Relaxed structures from a DFT study of the aqueous cleavage of the Si-O bond of Si(OCH2CH3)3-OCH2CH3 by acid hydrolysis with H3O⁺; 3 further explicit waters

They can include metastable forms and fragments. Learned potentials proposed many of the starting structures.

The reactants' complex (8 C, 29 H, 8 O and 1 Si atoms, charge +1, singlet), relaxed in B3LYP-D4 in a continuum of water:
46
pbc="F F F"
C 2.226 2.443 1.785
C 2.052 0.971 2.106
O 1.495 0.241 0.988
Si -0.07 0.089 0.557
O -0.953 -0.16 1.892
C -2.253 -0.768 2.032
C -2.165 -2.004 2.903
O -0.528 1.443 -0.239
C -1.874 1.954 -0.392
C -2.663 1.173 -1.424
O -0.174 -1.148 -0.506
C 0.136 -2.536 -0.228
C -1.029 -3.414 -0.634
O 3.347 -0.538 -0.867
O 0.122 -0.677 -3.166
O 1.288 2.809 -1.729
O 2.252 0.706 -2.826
H 2.704 2.95 2.639
H 1.257 2.929 1.596
H 2.866 2.577 0.9
H 3.02 0.497 2.321
H 1.401 0.827 2.982
H -2.919 -0.014 2.479
H -2.653 -1.021 1.036
H -3.168 -2.44 3.033
H -1.765 -1.753 3.899
H -1.514 -2.763 2.443
H -1.762 3.006 -0.692
H -2.372 1.932 0.589
H -3.661 1.625 -1.542
H -2.799 0.125 -1.116
H -2.157 1.19 -2.402
H 0.363 -2.652 0.843
H 1.044 -2.786 -0.797
H -1.928 -3.169 -0.048
H -0.776 -4.471 -0.456
H -1.259 -3.289 -1.703
H 4.218 -0.192 -0.619
H 0.629 2.38 -1.13
H 1.404 0.156 -3.026
H -0.103 -0.852 -2.219
H -0.607 -0.135 -3.507
H 2.746 0.208 -2.074
H 1.924 3.247 -1.141
H 1.919 1.589 -2.41
H 2.739 -0.285 -0.13

The products' complex (8 C, 29 H, 8 O and 1 Si atoms, charge +1, singlet), relaxed in B3LYP-D4 in a continuum of water:
46
pbc="F F F"
C 1.118 -1.858 -2.594
C 1.896 -1.697 -1.303
O 1.303 -0.689 -0.444
Si 0.047 -0.903 0.6
O 0.197 0.396 1.589
C -0.705 0.685 2.684
C -0.048 0.378 4.014
O 0.218 -2.267 1.463
C -0.574 -3.469 1.448
C -0.202 -4.382 0.295
O -0.125 2.559 -2.244
C -0.895 3.581 -1.579
C -1.382 3.148 -0.207
O 1.969 1.738 -1.13
O 2.028 2.424 1.339
O -1.392 -0.958 -0.147
O -1.674 0.313 -2.524
H 1.634 -2.582 -3.245
H 1.046 -0.899 -3.131
H 0.101 -2.234 -2.404
H 1.951 -2.643 -0.746
H 2.922 -1.356 -1.499
H -0.964 1.752 2.604
H -1.635 0.108 2.558
H 0.196 -0.693 4.096
H -0.731 0.642 4.837
H 0.879 0.96 4.134
H -0.394 -3.966 2.413
H -1.641 -3.198 1.403
H 0.863 -4.66 0.341
H -0.803 -5.304 0.344
H -0.396 -3.898 -0.675
H -1.741 3.853 -2.231
H -0.232 4.456 -1.506
H -2.027 2.258 -0.277
H -1.967 3.96 0.253
H -0.538 2.911 0.457
H 1.748 0.773 -0.922
H 1.104 2.122 -1.587
H 2.045 2.16 -0.199
H 1.386 1.702 1.545
H 1.563 3.248 1.554
H -0.689 1.759 -2.381
H -1.527 -0.469 -0.998
H -1.343 -0.278 -3.221
H -2.589 0.516 -2.774

An intermediate (8 C, 29 H, 8 O and 1 Si atoms, charge +1, singlet), relaxed in B3LYP-D4 in a continuum of water:
46
pbc="F F F"
C -2.307 1.139 -2.894
C -1.603 -0.064 -2.301
O -0.804 0.358 -1.189
Si -0.187 -0.515 0.052
O -1.155 -1.309 1.107
C -2.157 -0.799 1.994
C -3.397 -0.348 1.242
O 1.452 -0.611 0.209
C 2.224 -1.752 0.629
C 3.506 -1.27 1.278
O -0.151 1.073 0.994
C 0.608 1.359 2.198
C 1.732 2.332 1.914
O -1.797 2.986 0.479
O 2.639 0.193 -2.176
O 1.375 -2.075 -3.019
O -0.141 -2.142 -0.942
H -2.988 1.6 -2.16
H -1.579 1.899 -3.22
H -2.902 0.832 -3.769
H -2.34 -0.813 -1.966
H -0.955 -0.544 -3.05
H -1.745 0.025 2.596
H -2.401 -1.622 2.683
H -4.167 -0.014 1.955
H -3.17 0.492 0.567
H -3.813 -1.173 0.643
H 2.442 -2.378 -0.251
H 1.63 -2.354 1.333
H 4.097 -0.664 0.574
H 3.291 -0.66 2.169
H 4.116 -2.134 1.586
H -0.104 1.759 2.934
H 0.983 0.398 2.569
H 2.439 1.915 1.182
H 1.339 3.285 1.527
H 2.279 2.54 2.848
H -2.424 2.705 -0.206
H 1.994 -2.822 -3.04
H 0.434 -2.168 -1.789
H 2.319 0.046 -1.258
H 3.606 0.165 -2.115
H -0.984 -2.592 -1.116
H 1.931 -1.277 -2.82
H -0.816 1.809 0.77
H -2.347 3.19 1.252

An intermediate (8 C, 29 H, 8 O and 1 Si atoms, charge +1, singlet), relaxed in B3LYP-D4 in a continuum of water:
46
pbc="F F F"
C -0.219 3.965 -0.347
C 0.381 2.599 -0.068
O -0.66 1.639 0.144
Si -0.409 -0.046 -0.126
O 0.964 -0.125 0.85
C 2.232 -0.75 0.552
C 3.363 0.218 0.833
O -0.12 -0.055 -1.745
C -0.661 0.814 -2.744
C -2.119 0.504 -3.038
O -0.175 -2.018 -0.262
C -1.01 -2.864 -1.086
C -0.267 -4.125 -1.477
O -1.299 2.165 2.709
O -1.881 -0.452 0.535
O 0.67 0.715 3.212
O 0.008 -3.066 2.168
H -0.838 3.944 -1.258
H -0.851 4.293 0.494
H 0.58 4.71 -0.487
H 1.024 2.637 0.828
H 1.022 2.281 -0.908
H 2.32 -1.657 1.171
H 2.235 -1.06 -0.501
H 4.328 -0.272 0.626
H 3.361 0.538 1.887
H 3.283 1.112 0.196
H -0.048 0.665 -3.646
H -0.549 1.865 -2.44
H -2.485 1.153 -3.85
H -2.244 -0.545 -3.35
H -2.749 0.68 -2.151
H -1.933 -3.091 -0.531
H -1.274 -2.266 -1.966
H 0.642 -3.884 -2.051
H 0.023 -4.708 -0.588
H -0.916 -4.757 -2.103
H -1.209 2.063 1.721
H -0.087 -2.424 0.65
H -1.162 3.108 2.893
H -2.425 0.313 0.774
H 0.416 -0.032 3.783
H -0.166 1.362 3.117
H 0.838 0.342 2.25
H -0.734 -2.762 2.715
H 0.799 -2.724 2.615

An intermediate (8 C, 29 H, 8 O and 1 Si atoms, charge +1, singlet), relaxed in B3LYP-D4 in a continuum of water:
46
pbc="F F F"
C -0.24 3.993 -0.916
C 0.367 2.68 -0.473
O -0.667 1.814 0.077
Si -0.493 -0.056 0.061
O 0.966 0.101 0.819
C 2.171 -0.652 0.583
C 3.366 0.203 0.952
O -0.506 -0.172 -1.561
C -1.344 0.516 -2.502
C -1.627 -0.394 -3.681
O -0.351 -1.919 0.219
C -1.075 -2.909 -0.568
C -0.133 -3.621 -1.514
O -1.152 2.531 2.525
O -1.89 -0.034 0.94
O 0.291 0.278 3.472
O -0.14 -2.449 2.74
H -0.996 3.833 -1.7
H -0.712 4.515 -0.069
H 0.551 4.642 -1.322
H 1.137 2.819 0.299
H 0.816 2.134 -1.312
H 2.142 -1.57 1.19
H 2.212 -0.949 -0.476
H 4.296 -0.367 0.795
H 3.32 0.503 2.01
H 3.406 1.112 0.332
H -0.829 1.431 -2.832
H -2.282 0.819 -2.011
H -2.249 0.136 -4.421
H -0.69 -0.699 -4.173
H -2.165 -1.3 -3.361
H -1.539 -3.601 0.148
H -1.871 -2.38 -1.107
H 0.326 -2.911 -2.218
H 0.666 -4.137 -0.959
H -0.694 -4.371 -2.094
H -0.707 3.362 2.753
H -0.217 -2.216 1.184
H -0.921 2.149 1.006
H -2.228 -0.883 1.259
H 0.734 0.309 2.592
H -0.68 1.834 3.036
H 0.988 0.448 4.123
H 0.624 -2.995 2.986
H 0.016 -1.576 3.167
